Relaxed structures from a DFT study of gaseous Ga(SiMe3)Cl2; name: dichloro(trimethylsilyl)gallium

They can include metastable forms and fragments. An ion may have rearranged or come apart. Learned potentials proposed many of the starting structures.

The neutral form of Ga(SiMe3)Cl2 (3 C, 2 Cl, 1 Ga, 9 H and 1 Si atoms, singlet), relaxed in ωB97X-D3(BJ):
16
pbc="F F F"
Ga -1 0.622 1.964
C 0.795 -1.722 0.169
Si 0.054 -0.022 -0.08
C 1.365 1.247 -0.49
C -1.269 -0.067 -1.405
H 0.025 -2.448 0.475
H 1.578 -1.712 0.943
H 1.25 -2.081 -0.769
H 2.145 1.284 0.286
H 0.928 2.254 -0.576
H 1.85 1 -1.449
H -0.824 -0.374 -2.366
H -2.064 -0.787 -1.155
H -1.733 0.921 -1.548
Cl -1.064 2.629 2.735
Cl -2.036 -0.746 3.263

The cation of Ga(SiMe3)Cl2 (3 C, 2 Cl, 1 Ga, 9 H and 1 Si atoms, charge +1, doublet), relaxed in ωB97X-D3(BJ):
16
pbc="F F F"
Ga -0.555 1.086 -1.983
C 1.753 0.583 0.628
Si 0.079 -0.111 0.302
C -1.308 0.406 1.396
C -0.007 -1.803 -0.44
H 2.45 0.387 -0.2
H 1.725 1.663 0.837
H 2.149 0.083 1.531
H -2.287 0.114 0.989
H -1.302 1.488 1.595
H -1.177 -0.11 2.366
H 0.24 -2.515 0.372
H -1.014 -2.061 -0.801
H 0.731 -1.954 -1.242
Cl -2.603 1.43 -2.154
Cl 1.125 1.314 -3.196

The anion of Ga(SiMe3)Cl2 (3 C, 2 Cl, 1 Ga, 9 H and 1 Si atoms, charge -1, doublet), relaxed in ωB97X-D3(BJ):
16
pbc="F F F"
Ga -1.923 -0.758 1.405
C 0.935 -1.612 -0.588
Si -0.112 -0.123 -0.069
C -0.751 0.695 -1.651
C 1.048 1.111 0.77
H 1.343 -2.117 0.302
H 1.78 -1.308 -1.233
H 0.327 -2.347 -1.141
H -1.389 0.002 -2.223
H -1.361 1.579 -1.399
H 0.079 1.02 -2.303
H 1.879 1.411 0.107
H 0.488 2.013 1.065
H 1.47 0.669 1.687
Cl -0.887 -1.463 3.322
Cl -2.927 1.229 1.948

The neutral form of Ga(SiMe3)Cl (3 C, 1 Cl, 1 Ga, 9 H and 1 Si atoms, doublet), relaxed in ωB97X-D3(BJ):
15
pbc="F F F"
Ga -1.3 -0.833 -2.138
C 0.7 1.518 -0.53
Si 0.021 -0.186 -0.155
C 1.399 -1.406 0.185
C -1.196 -0.122 1.268
H -0.116 2.213 -0.782
H 1.405 1.496 -1.375
H 1.236 1.919 0.348
H 2.095 -1.469 -0.666
H 1.001 -2.416 0.372
H 1.974 -1.099 1.073
H -0.699 0.246 2.181
H -2.03 0.556 1.031
H -1.615 -1.116 1.487
Cl -2.874 0.699 -2.301

The cation of Ga(SiMe3)Cl (3 C, 1 Cl, 1 Ga, 9 H and 1 Si atoms, charge +1, singlet), relaxed in ωB97X-D3(BJ):
15
pbc="F F F"
Ga -0.552 -2.306 -2.638
C 0.616 1.772 -0.399
Si -0.159 0.144 -0.028
C 1.014 -1.295 -0.169
C -1.237 0.08 1.463
H -0.142 2.57 -0.439
H 1.162 1.76 -1.354
H 1.331 2.026 0.401
H 1.59 -1.291 -1.111
H 0.517 -2.271 -0.03
H 1.76 -1.219 0.64
H -0.621 0.241 2.364
H -2.002 0.87 1.432
H -1.742 -0.893 1.565
Cl -1.534 -0.188 -1.697

The anion of Ga(SiMe3)Cl (3 C, 1 Cl, 1 Ga, 9 H and 1 Si atoms, charge -1, singlet), relaxed in ωB97X-D3(BJ):
15
pbc="F F F"
Ga -1.396 -1.035 -2.364
C 0.67 1.469 -0.54
Si -0.086 -0.264 -0.323
C 1.387 -1.359 0.217
C -1.169 -0.13 1.237
H -0.123 2.19 -0.798
H 1.413 1.482 -1.357
H 1.174 1.814 0.382
H 2.135 -1.442 -0.591
H 1.051 -2.383 0.456
H 1.896 -0.953 1.11
H -0.601 0.272 2.096
H -2.024 0.536 1.037
H -1.574 -1.115 1.528
Cl -2.751 0.919 -2.091
